Relaxed point defects in YTa3N6 (P21/m)

Each is one defect in a periodic cell, named by the atoms that it adds and removes. Nearby atoms may have rearranged, and its site needn't be the most stable one. Unless it was free, the lattice is the bulk crystal's, which may come from another functional.

Zr in place of one Y atom (N48Ta24Y7Zr, charge -1), relaxed in HSE06:
80
Lattice="-5.8451 0 -8.4467 8.5313 -6.3016 0.0018 -8.5313 -6.3016 -0.0018" pbc="T T T"
Ta -8.572 -8.658 -8.334
Ta -8.577 -5.507 -8.337
Ta -0.002 -5.503 -8.325
Ta -8.571 -2.352 -8.337
N -7.105 -10.251 -8.088
N -7.17 -7.081 -8.124
N 1.425 -7.071 -8.083
N -7.171 -3.95 -8.125
N -10.58 -5.51 -7.556
N -2.063 -8.68 -7.537
N -1.996 -5.516 -7.51
N -2.058 -2.343 -7.535
Y -5.824 -8.682 -6.787
Y -5.862 -5.511 -6.79
Zr 2.648 -5.508 -6.828
Y -5.814 -2.344 -6.779
N -4.026 -0.745 -6.453
N -4.02 -10.261 -6.44
N -3.983 -7.063 -6.435
N -3.967 -3.944 -6.43
N 0.198 -8.644 -6.261
N 0.32 -5.488 -6.274
N -8.339 -8.652 -6.249
N -8.33 -5.501 -6.25
Ta -2.859 -5.552 -5.716
Ta -11.415 -5.531 -5.726
Ta -2.748 -8.694 -5.636
Ta -2.732 -2.394 -5.628
Ta -8.331 -7.007 -4.974
Ta 0.223 -6.992 -4.973
N 2.28 -7.034 -4.964
Ta 0.206 -3.872 -4.963
Ta -8.312 -3.849 -4.989
N -6.238 -10.247 -4.938
N -6.272 -7.06 -4.921
N -6.274 -3.917 -4.924
N -1.859 -10.242 -4.662
N -10.406 -7.086 -4.667
N -1.851 -7.093 -4.668
N -1.845 -3.94 -4.667
N -3.974 -8.661 -3.793
N -3.983 -5.512 -3.758
N 4.565 -5.508 -3.762
N -3.969 -2.372 -3.798
Ta -6.048 -8.767 -3.469
N 0.441 -8.673 -3.521
Ta -6.061 -5.613 -3.465
Ta 2.51 -5.575 -3.523
N -8.106 -5.544 -3.512
N 0.432 -5.535 -3.516
N 0.442 -2.4 -3.513
Ta 2.487 -8.741 -3.447
Ta -3.054 -10.212 -2.721
Ta -3.067 -7.057 -2.742
Ta 5.438 -7.063 -2.734
Ta -3.046 -3.927 -2.72
N -6.037 -7.098 -2.171
N 2.543 -7.106 -2.196
N -6.042 -3.957 -2.181
N 2.511 -3.952 -2.168
N -1.868 -11.823 -1.991
N -1.867 -8.679 -1.994
N -1.873 -5.518 -2.016
N -1.876 -2.368 -1.994
Y 0 -10.239 -1.655
Y -8.538 -7.092 -1.65
Y 0.013 -7.089 -1.659
Y 0.024 -3.94 -1.65
N -3.785 -10.231 -0.861
N -3.793 -7.099 -0.874
N 4.753 -7.092 -0.855
N -3.801 -3.93 -0.871
N 1.343 -8.65 -0.324
N -7.287 -5.502 -0.257
N 1.352 -5.52 -0.327
N 1.34 -2.366 -0.318
Ta 2.729 -10.234 -0.077
Ta -5.801 -7.119 -0.075
Ta 2.743 -7.088 -0.088
Ta 2.746 -3.953 -0.074

Se in place of one N atom (N47SeTa24Y8, charge +1), loosely relaxed in r2SCAN:
80
Lattice="-5.8451 0 -8.4467 8.5313 -6.3016 0.0018 -8.5313 -6.3016 -0.0018" pbc="T T T"
Ta -0.059 -5.494 -8.369
Ta -8.553 -8.609 -8.338
Ta -8.598 -5.49 -8.35
Ta -8.542 -2.375 -8.342
N -7.164 -7.125 -8.071
N -7.176 -3.915 -8.068
N -7.115 -10.243 -8.039
N 1.414 -7.109 -8.031
N -2.083 -5.51 -7.671
N -2.026 -8.728 -7.576
N -10.564 -8.597 -7.573
N -10.564 -5.508 -7.562
Y -5.698 -8.658 -6.826
Y 2.759 -5.514 -6.783
Y -5.692 -2.368 -6.821
Y -5.925 -5.511 -6.556
N -3.897 -10.242 -6.476
N -3.833 -7.094 -6.469
N -3.83 -3.919 -6.468
N -3.903 -0.763 -6.475
N -8.593 -8.637 -6.164
N -8.425 -5.51 -6.18
N -0.084 -5.497 -6.203
N -0.076 -8.661 -6.15
Ta -11.257 -5.529 -5.666
Ta -2.641 -5.525 -5.725
Ta -2.607 -8.671 -5.614
Ta -2.607 -2.377 -5.603
N -6.3 -10.212 -4.985
N -6.302 -7.106 -4.956
N 2.228 -7.077 -4.97
Ta 0.185 -7.019 -4.988
N -6.304 -3.875 -4.977
Ta 0.186 -3.886 -4.994
Ta -8.356 -7.032 -4.913
Ta -8.372 -3.882 -4.933
N -1.871 -10.262 -4.52
N -10.406 -7.062 -4.525
N -1.857 -7.074 -4.493
N -1.855 -3.94 -4.49
N -3.99 -8.677 -3.973
N -4.032 -5.524 -3.977
N 4.509 -5.522 -3.956
N -3.993 -2.367 -3.972
Ta -6.023 -8.739 -3.532
Ta 2.498 -8.7 -3.526
Ta 2.514 -5.571 -3.451
N 0.447 -5.537 -3.5
N 0.453 -2.37 -3.464
N 0.451 -8.717 -3.446
Ta -6.032 -5.568 -3.415
N -8.084 -5.545 -3.432
Ta -3.269 -10.24 -2.753
Ta -3.332 -7.081 -2.78
Ta -3.341 -3.943 -2.782
Ta 5.26 -7.08 -2.749
N -5.666 -7.12 -2.296
N 2.926 -7.112 -2.28
N -5.672 -3.942 -2.31
N 2.916 -3.94 -2.281
N -2.016 -11.823 -1.99
N -2.041 -8.694 -2.008
N -2.053 -5.522 -2.011
N -2.043 -2.349 -2.006
Y -0.333 -7.184 -1.852
Y -0.342 -3.856 -1.865
Y -0.105 -10.253 -1.638
Y -0.107 -0.789 -1.635
N -3.709 -10.212 -0.772
N -3.775 -7.081 -0.8
N 4.821 -7.108 -0.77
N -3.78 -3.942 -0.807
N -7.181 -5.511 -0.455
Se 1.123 -5.508 -0.45
N 1.388 -8.714 -0.443
N 1.385 -2.302 -0.439
Ta 2.754 -10.288 -0.069
Ta 2.898 -7.259 -0.054
Ta -5.779 -7.063 -0.071
Ta 2.904 -3.783 -0.051

Se in place of one N atom (N47SeTa24Y8, charge -1), loosely relaxed in r2SCAN:
80
Lattice="-5.8451 0 -8.4467 8.5313 -6.3016 0.0018 -8.5313 -6.3016 -0.0018" pbc="T T T"
Ta -8.617 -8.661 -8.351
Ta -0.05 -5.51 -8.359
Ta -8.623 -2.347 -8.356
N -7.114 -7.116 -8.157
N -7.084 -3.917 -8.161
N -7.186 -10.229 -8.111
N 1.35 -7.088 -8.107
N -2.077 -8.686 -7.567
N -2.048 -5.518 -7.576
N -2.073 -2.339 -7.572
Se -10.314 -5.501 -7.349
Y -5.86 -8.665 -6.787
Y 2.622 -5.518 -6.814
Y -5.855 -2.361 -6.793
Y -5.723 -5.511 -6.676
N -4.033 -10.232 -6.372
N -3.954 -7.085 -6.433
N -3.948 -3.924 -6.433
N -4.021 -0.783 -6.384
N 0.186 -8.689 -6.287
N -8.371 -8.616 -6.266
N 0.133 -5.498 -6.258
N -8.088 -5.502 -6.199
Ta -2.801 -8.736 -5.705
Ta -2.674 -5.534 -5.688
Ta -2.779 -2.328 -5.709
Ta -3.156 -11.837 -5.319
Ta 0.184 -7.057 -4.987
Ta -8.315 -6.994 -4.974
Ta -8.323 -3.903 -4.985
Ta 0.181 -3.866 -4.988
N -6.287 -10.222 -4.93
N -6.253 -7.089 -4.91
N 2.253 -7.075 -4.921
N -6.249 -3.896 -4.923
N -1.852 -7.115 -4.666
N -1.863 -3.918 -4.652
N -1.878 -10.268 -4.6
N -10.421 -7.067 -4.607
N -3.99 -8.664 -3.759
N -3.976 -5.516 -3.803
N -3.989 -2.351 -3.751
N 4.481 -5.507 -3.598
Ta -6.069 -8.755 -3.497
N 0.41 -8.684 -3.524
Ta 2.47 -8.677 -3.511
Ta -6.052 -5.565 -3.45
N -8.107 -5.53 -3.491
N 0.395 -5.534 -3.536
N 0.416 -2.383 -3.516
Ta 2.401 -5.575 -3.433
Ta -3.049 -7.09 -2.78
Ta -3.095 -3.937 -2.805
Ta -3.029 -10.161 -2.698
Ta -2.981 -0.845 -2.681
N -6.09 -7.104 -2.209
N 2.422 -7.104 -2.154
N -6.07 -3.944 -2.22
N 2.446 -3.942 -2.161
N -1.797 -5.518 -2.07
N -1.856 -11.825 -1.964
N -1.847 -8.681 -2.004
N -1.846 -2.344 -2.001
Y -0.025 -10.243 -1.679
Y -8.544 -7.072 -1.669
Y 0.032 -7.104 -1.691
Y 0.03 -3.92 -1.698
N -3.809 -7.127 -0.972
N -3.779 -3.912 -0.957
N 4.698 -7.102 -0.878
N 4.713 -3.925 -0.868
N 1.278 -8.673 -0.324
N -7.197 -5.507 -0.31
N 1.318 -5.506 -0.303
N 1.291 -2.357 -0.327
Ta 2.652 -10.156 -0.203
Ta -5.873 -7.173 -0.191
Ta 2.714 -7.075 -0.078
Ta -2.349 -5.491 -0.089
Ta 2.719 -3.967 -0.076

Se in place of one N atom (N47SeTa24Y8, atomic moments summing to 0.8 μB), loosely relaxed in r2SCAN:
80
Lattice="-5.8451 0 -8.4467 8.5313 -6.3016 0.0018 -8.5313 -6.3016 -0.0018" pbc="T T T"
Ta -8.628 -8.642 -8.376
Ta -0.059 -5.499 -8.378
Ta -8.629 -2.35 -8.372
N -7.111 -7.121 -8.157
N -7.079 -3.912 -8.166
N -7.19 -10.243 -8.1
N 1.348 -7.083 -8.096
N -2.08 -8.688 -7.59
N -10.609 -8.644 -7.596
N -2.057 -5.518 -7.611
Se -10.298 -5.504 -7.354
Y -5.847 -8.658 -6.805
Y 2.625 -5.514 -6.832
Y -5.839 -2.361 -6.803
Y -5.703 -5.507 -6.682
N -4.018 -10.233 -6.379
N -3.927 -7.084 -6.442
N -3.921 -3.926 -6.442
N -4.004 -0.777 -6.401
N 0.144 -8.691 -6.279
N -8.414 -8.608 -6.27
N -8.082 -5.501 -6.199
N 0.044 -5.5 -6.238
Ta -2.77 -8.729 -5.716
Ta -2.632 -5.531 -5.706
Ta -2.745 -2.332 -5.713
Ta -3.153 -11.834 -5.337
N -6.295 -10.214 -4.958
Ta 0.187 -7.065 -5.006
Ta -8.324 -6.991 -4.979
Ta -8.327 -3.915 -4.993
Ta 0.183 -3.85 -5.011
N -6.245 -7.084 -4.921
N 2.247 -7.061 -4.941
N -6.242 -3.883 -4.945
N -1.852 -7.121 -4.654
N -1.874 -10.267 -4.596
N -10.413 -7.058 -4.606
N -1.861 -3.91 -4.635
N -3.989 -8.667 -3.773
N -3.974 -5.521 -3.818
N -3.987 -2.345 -3.777
N 4.479 -5.507 -3.618
Ta -6.065 -8.767 -3.516
N 0.415 -8.687 -3.524
Ta 2.469 -8.72 -3.519
Ta -6.047 -5.603 -3.46
N -8.104 -5.529 -3.491
N 0.399 -5.537 -3.534
N 0.414 -2.382 -3.524
Ta 2.396 -5.599 -3.428
Ta -3.056 -7.082 -2.799
Ta -3.122 -3.925 -2.826
Ta -3.044 -10.158 -2.718
Ta -2.984 -0.834 -2.693
N -6.075 -7.115 -2.219
N 2.442 -7.108 -2.177
N -6.03 -3.947 -2.236
N 2.466 -3.943 -2.189
N -1.802 -5.528 -2.076
N -1.866 -11.828 -1.971
N -1.856 -8.684 -2.005
N -1.859 -2.344 -2.008
Y -0.035 -10.248 -1.688
Y -8.547 -7.075 -1.673
Y 0.026 -7.112 -1.704
Y 0.021 -3.917 -1.719
N -3.81 -7.126 -0.976
N -3.765 -3.923 -0.953
N -3.815 -10.23 -0.873
N 4.704 -7.108 -0.879
N 1.285 -8.679 -0.34
N -7.196 -5.502 -0.328
N 1.318 -5.508 -0.321
N 1.292 -2.36 -0.341
Ta 2.658 -10.176 -0.209
Ta -5.864 -7.177 -0.191
Ta 2.719 -7.087 -0.089
Ta -2.34 -5.485 -0.102
Ta 2.716 -3.97 -0.09

Se in place of one N atom (N47SeTa24Y8, charge +1), loosely relaxed in HSE06:
80
Lattice="-5.8451 0 -8.4467 8.5313 -6.3016 0.0018 -8.5313 -6.3016 -0.0018" pbc="T T T"
Ta -8.606 -5.492 -8.353
Ta -0.065 -5.496 -8.373
Ta -8.555 -8.608 -8.339
Ta -8.545 -2.378 -8.344
N -7.171 -7.125 -8.068
N -7.183 -3.914 -8.065
N -7.116 -10.24 -8.034
N 1.413 -7.112 -8.026
N -2.082 -5.51 -7.675
N -2.022 -8.73 -7.577
N -10.559 -8.594 -7.572
N -10.563 -5.508 -7.567
Y -5.68 -8.658 -6.833
Y 2.763 -5.512 -6.786
Y -5.675 -2.369 -6.828
Y -5.932 -5.509 -6.561
N -3.887 -10.247 -6.48
N -3.818 -7.096 -6.474
N -3.817 -3.919 -6.474
N -3.894 -0.76 -6.48
N -8.431 -5.507 -6.171
N -0.095 -5.495 -6.198
N -0.105 -8.66 -6.134
N -8.617 -8.635 -6.148
Ta -11.254 -5.529 -5.672
Ta -2.635 -5.523 -5.731
Ta -2.587 -8.668 -5.609
Ta -2.588 -2.377 -5.597
N -6.303 -10.213 -4.983
N -6.308 -7.105 -4.96
N 2.225 -7.078 -4.969
Ta 0.187 -7.012 -4.987
N -6.311 -3.875 -4.979
Ta 0.188 -3.883 -4.994
Ta -8.355 -7.027 -4.91
Ta -8.372 -3.876 -4.93
N -1.873 -10.262 -4.518
N -10.409 -7.061 -4.524
N -1.858 -7.07 -4.493
N -1.855 -3.943 -4.488
N -3.987 -8.679 -3.977
N -4.035 -5.524 -3.98
N 4.507 -5.523 -3.958
N -3.99 -2.366 -3.976
Ta -6.024 -8.744 -3.534
Ta 2.496 -8.699 -3.53
Ta 2.516 -5.572 -3.45
N 0.449 -5.54 -3.503
N 0.458 -2.378 -3.455
N 0.456 -8.715 -3.438
Ta -6.033 -5.568 -3.414
N -8.081 -5.549 -3.427
Ta -3.349 -7.085 -2.78
Ta -3.36 -3.944 -2.781
Ta -3.283 -10.241 -2.75
Ta 5.246 -7.083 -2.747
N -5.638 -7.123 -2.313
N 2.95 -7.112 -2.292
N -5.644 -3.941 -2.326
N 2.941 -3.943 -2.291
N -2.032 -11.822 -1.985
N -2.053 -8.688 -2.004
N -2.07 -5.522 -2.011
N -2.054 -2.353 -2.002
Y -0.349 -7.175 -1.853
Y -0.36 -3.868 -1.867
Y -0.115 -10.255 -1.632
Y -0.115 -0.79 -1.628
N -3.708 -10.211 -0.767
N -3.777 -7.081 -0.796
N 4.821 -7.109 -0.765
N -3.783 -3.942 -0.803
N -7.171 -5.511 -0.465
Se 1.118 -5.51 -0.461
N 1.4 -8.72 -0.444
N 1.399 -2.297 -0.441
Ta 2.756 -10.286 -0.064
Ta -5.775 -7.062 -0.068
Ta 2.901 -7.261 -0.048
Ta 2.908 -3.78 -0.044

Se in place of one N atom (N47SeTa24Y8, atomic moments summing to 0.7 μB), loosely relaxed in HSE06:
80
Lattice="-5.8451 0 -8.4467 8.5313 -6.3016 0.0018 -8.5313 -6.3016 -0.0018" pbc="T T T"
Ta -0.064 -5.501 -8.37
Ta -8.553 -8.613 -8.333
Ta -8.592 -5.501 -8.339
Ta -8.543 -2.387 -8.334
N -7.117 -10.237 -8.051
N -7.167 -7.125 -8.084
N -7.175 -3.909 -8.078
N 1.413 -7.108 -8.037
N -2.077 -5.511 -7.672
N -2.023 -8.741 -7.563
N -10.56 -8.587 -7.558
N -10.549 -5.512 -7.545
Y -5.694 -8.667 -6.832
Y 2.736 -5.516 -6.791
Y -5.686 -2.372 -6.826
Y -5.933 -5.514 -6.559
N -3.911 -10.253 -6.478
N -3.827 -7.097 -6.47
N -3.828 -3.927 -6.471
N -3.918 -0.761 -6.48
N -8.565 -8.635 -6.172
N -8.356 -5.505 -6.197
N -0.056 -5.495 -6.204
N -0.06 -8.663 -6.149
Ta -11.304 -5.525 -5.677
Ta -2.641 -5.52 -5.74
Ta -2.6 -8.665 -5.603
Ta -2.61 -2.371 -5.591
N -6.304 -10.216 -4.976
N 2.223 -7.078 -4.964
Ta 0.184 -7.025 -4.988
N -6.3 -3.885 -4.964
Ta 0.183 -3.873 -4.991
N -6.301 -7.108 -4.948
Ta -8.356 -7.022 -4.905
Ta -8.373 -3.898 -4.92
N -1.869 -10.264 -4.532
N -10.405 -7.063 -4.538
N -1.859 -7.075 -4.504
N -1.856 -3.941 -4.502
N -3.995 -8.673 -3.971
N -4.038 -5.52 -3.972
N -4 -2.362 -3.973
N 4.498 -5.517 -3.949
Ta -6.021 -8.741 -3.542
Ta 2.493 -8.702 -3.532
N 0.449 -5.537 -3.503
N 0.452 -2.375 -3.467
N 0.454 -8.701 -3.449
Ta -6.025 -5.566 -3.416
Ta 2.507 -5.572 -3.448
N -8.084 -5.536 -3.44
Ta -3.336 -7.085 -2.775
Ta -3.342 -3.943 -2.776
Ta -3.269 -10.245 -2.744
Ta 5.26 -7.081 -2.742
N -5.675 -7.122 -2.292
N 2.934 -7.111 -2.279
N -5.679 -3.941 -2.302
N 2.919 -3.944 -2.28
N -2.021 -11.818 -1.984
N -2.049 -8.683 -2.01
N -2.066 -5.516 -2.014
N -2.049 -2.352 -2.007
Y -0.344 -7.172 -1.856
Y -0.344 -3.861 -1.86
Y -0.109 -10.252 -1.64
Y -0.109 -0.78 -1.633
N -3.713 -10.209 -0.77
N -3.779 -7.076 -0.802
N 4.82 -7.114 -0.767
N -3.783 -3.944 -0.806
N -7.175 -5.512 -0.456
Se 1.126 -5.513 -0.457
N 1.403 -8.713 -0.436
N 1.397 -2.309 -0.436
Ta 2.751 -10.295 -0.074
Ta -5.78 -7.049 -0.082
Ta 2.9 -7.271 -0.049
Ta 2.9 -3.765 -0.047

Ti in place of one Y atom (N48Ta24TiY7, charge +1), loosely relaxed in r2SCAN:
80
Lattice="-5.8451 0 -8.4467 8.5313 -6.3016 0.0018 -8.5313 -6.3016 -0.0018" pbc="T T T"
Ta -8.605 -8.574 -8.341
Ta -8.561 -5.497 -8.311
Ta -0.077 -5.499 -8.312
Ta -8.595 -2.412 -8.335
N -7.142 -7.108 -8.088
N -7.14 -3.931 -8.096
N -6.976 -10.421 -7.974
N 1.547 -6.943 -7.989
N -10.592 -5.509 -7.572
N -2.088 -5.514 -7.63
N -2.084 -8.701 -7.545
N -2.091 -2.32 -7.538
Ti -5.76 -11.85 -7.343
Y -5.764 -5.517 -6.78
Y -5.783 -8.716 -6.734
Y -5.78 -2.333 -6.736
N -4.029 -10.287 -6.505
N -4.058 -0.702 -6.526
N -3.894 -7.06 -6.44
N -3.895 -3.951 -6.439
N -8.411 -8.672 -6.224
N 0.116 -8.637 -6.224
N -8.34 -5.49 -6.234
N -0.176 -5.493 -6.144
Ta -2.961 -11.823 -5.731
Ta -2.625 -5.52 -5.697
Ta -2.703 -8.662 -5.592
Ta -2.685 -2.397 -5.575
Ta -8.351 -6.998 -4.986
Ta 0.196 -7.011 -4.953
Ta -8.345 -3.864 -4.968
Ta 0.23 -3.866 -4.951
N -6.279 -10.229 -4.903
N -6.28 -7.069 -4.938
N 2.238 -7.08 -4.929
N -6.273 -3.928 -4.928
N -10.414 -7.07 -4.652
N -1.872 -10.242 -4.624
N -1.864 -7.121 -4.535
N -1.851 -3.9 -4.523
N -3.991 -8.666 -3.881
N -3.965 -5.515 -3.879
N 4.566 -5.513 -3.863
N -3.99 -2.377 -3.893
Ta 2.523 -5.564 -3.617
N 0.445 -8.691 -3.468
Ta -6.025 -5.559 -3.533
N -8.109 -5.546 -3.49
N 0.446 -2.398 -3.454
Ta -6.03 -8.719 -3.403
Ta 2.498 -8.706 -3.407
N 0.464 -5.555 -3.446
Ta -3.18 -7.053 -2.751
Ta -3.18 -3.938 -2.751
Ta -3.235 -10.234 -2.708
Ta 5.289 -7.065 -2.697
N 2.863 -7.082 -2.254
N -5.822 -7.06 -2.217
N -5.818 -3.978 -2.207
N 2.852 -3.961 -2.229
N -1.986 -11.829 -1.974
N -1.959 -5.524 -1.989
N -1.964 -2.347 -1.96
N -1.957 -8.695 -1.949
Y -0.08 -10.242 -1.703
Y -8.607 -7.106 -1.712
Y -0.07 -7.094 -1.642
Y -0.068 -3.95 -1.644
N -3.768 -7.095 -0.802
N -3.757 -3.926 -0.795
N -3.713 -10.219 -0.726
N 4.811 -7.108 -0.72
N 1.335 -8.644 -0.407
N -7.307 -5.51 -0.402
N 1.336 -5.511 -0.403
N 1.339 -2.371 -0.413
Ta 2.779 -10.214 -0.064
Ta -5.772 -7.142 -0.072
Ta 2.742 -7.1 -0.065
Ta 2.749 -3.955 -0.066

Ti in place of one Y atom (N48Ta24TiY7, charge +1), loosely relaxed in HSE06:
80
Lattice="-5.8451 0 -8.4467 8.5313 -6.3016 0.0018 -8.5313 -6.3016 -0.0018" pbc="T T T"
Ta -8.612 -8.568 -8.347
Ta -8.565 -5.491 -8.313
Ta -0.076 -5.5 -8.313
Ta -8.604 -2.424 -8.342
N -7.154 -7.103 -8.082
N -7.145 -3.93 -8.089
N -6.971 -10.432 -7.97
N 1.554 -6.936 -7.989
N -2.085 -8.705 -7.55
N -10.597 -5.508 -7.587
N -2.084 -5.514 -7.636
N -2.092 -2.316 -7.542
Ti -5.757 -11.85 -7.373
Y -5.75 -5.516 -6.781
Y -5.776 -8.725 -6.742
Y -5.77 -2.326 -6.738
N -4.017 -10.285 -6.51
N -4.052 -0.697 -6.534
N -3.878 -7.057 -6.444
N -3.877 -3.954 -6.442
N -8.429 -8.674 -6.216
N 0.097 -8.63 -6.218
N -8.358 -5.485 -6.23
N -0.205 -5.491 -6.129
Ta -2.957 -11.823 -5.739
Ta -2.607 -5.522 -5.702
Ta -2.685 -8.66 -5.586
Ta -2.671 -2.398 -5.567
Ta -8.348 -6.988 -4.991
Ta -8.342 -3.854 -4.974
N -6.287 -10.221 -4.895
N -6.284 -7.065 -4.941
N 2.231 -7.076 -4.928
Ta 0.198 -7.004 -4.946
N -6.277 -3.924 -4.927
Ta 0.235 -3.858 -4.943
N -10.415 -7.068 -4.654
N -1.873 -10.239 -4.623
N -1.863 -7.119 -4.527
N -1.853 -3.902 -4.518
N -3.99 -8.664 -3.886
N -3.964 -5.516 -3.872
N 4.567 -5.513 -3.865
N -3.989 -2.381 -3.899
Ta 2.525 -5.577 -3.618
N 0.45 -8.693 -3.465
Ta -6.031 -5.573 -3.532
N -8.107 -5.549 -3.493
N 0.451 -2.402 -3.45
Ta -6.027 -8.726 -3.401
Ta 2.497 -8.718 -3.409
N 0.473 -5.559 -3.44
Ta -3.188 -7.055 -2.753
Ta -3.189 -3.94 -2.753
Ta -3.249 -10.233 -2.7
Ta 5.271 -7.071 -2.692
N 2.896 -7.089 -2.264
N -5.814 -7.062 -2.221
N -5.812 -3.98 -2.214
N 2.886 -3.958 -2.235
N -2.009 -11.828 -1.973
N -1.97 -5.523 -1.989
N -1.973 -2.346 -1.953
N -1.967 -8.694 -1.941
Y -0.092 -10.247 -1.703
Y -8.616 -7.105 -1.718
Y -0.079 -7.091 -1.633
Y -0.074 -3.954 -1.635
N -3.769 -7.091 -0.799
N -3.76 -3.928 -0.797
N -3.71 -10.219 -0.714
N 4.812 -7.109 -0.71
N 1.337 -8.639 -0.413
N -7.313 -5.513 -0.416
N 1.345 -5.512 -0.406
N 1.341 -2.374 -0.417
Ta 2.78 -10.209 -0.062
Ta -5.773 -7.147 -0.069
Ta 2.745 -7.103 -0.058
Ta 2.757 -3.951 -0.058

Ti in place of one Y atom (N48Ta24TiY7, atomic moments summing to 0.7 μB), loosely relaxed in HSE06:
80
Lattice="-5.8451 0 -8.4467 8.5313 -6.3016 0.0018 -8.5313 -6.3016 -0.0018" pbc="T T T"
Ta -8.616 -8.554 -8.38
Ta -8.602 -2.443 -8.364
Ta -8.559 -5.493 -8.331
Ta -0.089 -5.503 -8.336
N -7.162 -7.102 -8.112
N -7.152 -3.932 -8.111
N -6.98 -10.443 -7.99
N 1.536 -6.939 -8.013
N -2.072 -8.704 -7.56
N -10.593 -5.512 -7.579
N -2.088 -5.513 -7.645
N -2.085 -2.322 -7.556
Ti -5.825 -11.861 -7.343
Y -5.806 -8.718 -6.765
Y -5.776 -5.52 -6.785
Y -5.805 -2.333 -6.754
N -4.001 -10.249 -6.479
N -4.037 -0.736 -6.499
N -3.894 -7.063 -6.434
N -3.9 -3.955 -6.437
N -8.375 -8.671 -6.269
N 0.155 -8.637 -6.255
N -8.321 -5.492 -6.269
N -0.181 -5.496 -6.169
Ta -2.96 -11.837 -5.739
Ta -2.625 -5.52 -5.725
Ta -2.721 -8.672 -5.628
Ta -2.725 -2.398 -5.613
N 2.239 -7.062 -4.953
Ta -8.352 -6.996 -4.999
Ta 0.203 -7.021 -4.984
Ta -8.353 -3.88 -4.982
Ta 0.237 -3.848 -4.979
N -6.29 -10.206 -4.905
N -6.278 -7.064 -4.939
N -6.27 -3.925 -4.92
N -10.413 -7.077 -4.666
N -1.87 -10.232 -4.634
N -1.854 -7.113 -4.567
N -1.85 -3.904 -4.566
N -3.985 -8.654 -3.839
N -3.977 -5.511 -3.802
N 4.561 -5.505 -3.836
N -3.987 -2.383 -3.848
Ta 2.497 -5.615 -3.607
N 0.442 -8.682 -3.499
Ta -6.048 -5.601 -3.52
N 0.464 -5.552 -3.482
N -8.126 -5.539 -3.526
N 0.434 -2.396 -3.495
Ta 2.473 -8.776 -3.423
Ta -6.037 -8.741 -3.431
Ta -3.087 -7.041 -2.789
Ta -3.072 -3.925 -2.785
Ta -3.183 -10.226 -2.726
Ta 5.327 -7.062 -2.719
N -6.009 -7.079 -2.181
N 2.752 -7.095 -2.246
N -6.022 -3.983 -2.164
N 2.728 -3.953 -2.211
N -1.966 -11.828 -1.995
N -1.915 -8.696 -1.956
N -1.894 -5.523 -2.005
N -1.92 -2.349 -1.965
Y -0.04 -10.253 -1.695
Y -8.573 -7.103 -1.725
Y -0.03 -7.09 -1.651
Y -0.019 -3.949 -1.651
N -3.791 -7.085 -0.867
N -3.785 -3.932 -0.868
N -3.722 -10.223 -0.767
N 4.801 -7.109 -0.764
N 1.321 -8.63 -0.364
N 1.331 -5.518 -0.38
N 1.319 -2.385 -0.362
N -7.318 -5.527 -0.347
Ta 2.764 -10.222 -0.077
Ta -5.791 -7.135 -0.093
Ta 2.734 -7.107 -0.076
Ta 2.746 -3.941 -0.083

W in place of one Y atom (N48Ta24WY7, charge +3), loosely relaxed in r2SCAN:
80
Lattice="-5.8451 0 -8.4467 8.5313 -6.3016 0.0018 -8.5313 -6.3016 -0.0018" pbc="T T T"
Ta -8.638 -8.495 -8.397
Ta -8.576 -5.476 -8.357
Ta -8.621 -2.448 -8.355
Ta -0.171 -5.492 -8.323
N -7.182 -7.062 -8.08
N -7.167 -3.98 -8.08
N 1.569 -6.984 -8.008
N -6.919 -10.55 -7.853
N -10.639 -5.522 -7.657
N -2.135 -5.53 -7.653
N -2.089 -2.331 -7.566
N -2.054 -8.709 -7.548
W 2.657 -5.704 -7.237
Y -5.735 -5.535 -6.799
Y -5.806 -8.719 -6.741
Y -5.768 -2.403 -6.707
N -3.952 -10.242 -6.455
N -3.901 -7.084 -6.451
N -3.986 -0.733 -6.52
N -3.897 -3.954 -6.444
N -8.409 -8.66 -6.261
N 0.205 -8.604 -6.26
N -8.579 -5.461 -6.216
N -0.286 -5.472 -6.158
Ta -11.238 -5.503 -5.701
Ta -2.589 -5.515 -5.697
Ta -2.792 -8.676 -5.644
Ta -2.747 -2.368 -5.632
N 2.244 -6.693 -5.335
Ta -8.38 -6.98 -4.998
N -6.301 -7.038 -4.989
Ta 0.186 -6.968 -4.954
Ta -8.342 -3.815 -4.994
Ta 0.217 -3.814 -4.978
N -6.28 -10.142 -4.911
N -6.279 -3.924 -4.905
N -1.858 -10.197 -4.582
N -10.428 -7.093 -4.601
N -1.852 -7.112 -4.551
N -1.848 -3.881 -4.563
N 4.609 -5.492 -3.903
N -4.016 -2.416 -3.874
N -3.991 -8.643 -3.825
N -3.977 -5.505 -3.83
Ta 2.567 -5.565 -3.687
N 0.491 -8.63 -3.508
Ta -6.058 -5.658 -3.544
N -8.131 -5.556 -3.503
N 0.507 -5.593 -3.466
N 0.431 -2.408 -3.476
Ta -6.026 -8.767 -3.399
Ta 2.508 -8.87 -3.33
Ta -3.115 -7.015 -2.839
Ta -3.024 -3.917 -2.792
Ta -3.185 -10.228 -2.711
Ta 5.247 -7.066 -2.739
N 2.908 -7.089 -2.374
N -5.997 -7.07 -2.191
N 2.832 -3.987 -2.234
N -6.045 -4.044 -2.132
N -1.9 -5.516 -2.012
N -1.99 -11.833 -1.939
N -1.9 -8.726 -1.906
N -1.937 -2.362 -1.948
Y -8.596 -7.134 -1.761
Y -0.053 -10.279 -1.685
Y -0.069 -7.105 -1.663
Y -0.014 -3.975 -1.638
N -3.792 -7.09 -0.888
N -3.793 -3.92 -0.871
N -3.702 -10.216 -0.722
N 4.807 -7.115 -0.739
N 1.319 -8.629 -0.395
N 1.335 -5.551 -0.415
N 1.303 -2.419 -0.385
N -7.353 -5.587 -0.278
Ta -5.788 -7.16 -0.088
Ta 2.711 -7.107 -0.091
Ta 2.75 -3.945 -0.073
Ta 2.776 -10.209 -0.041
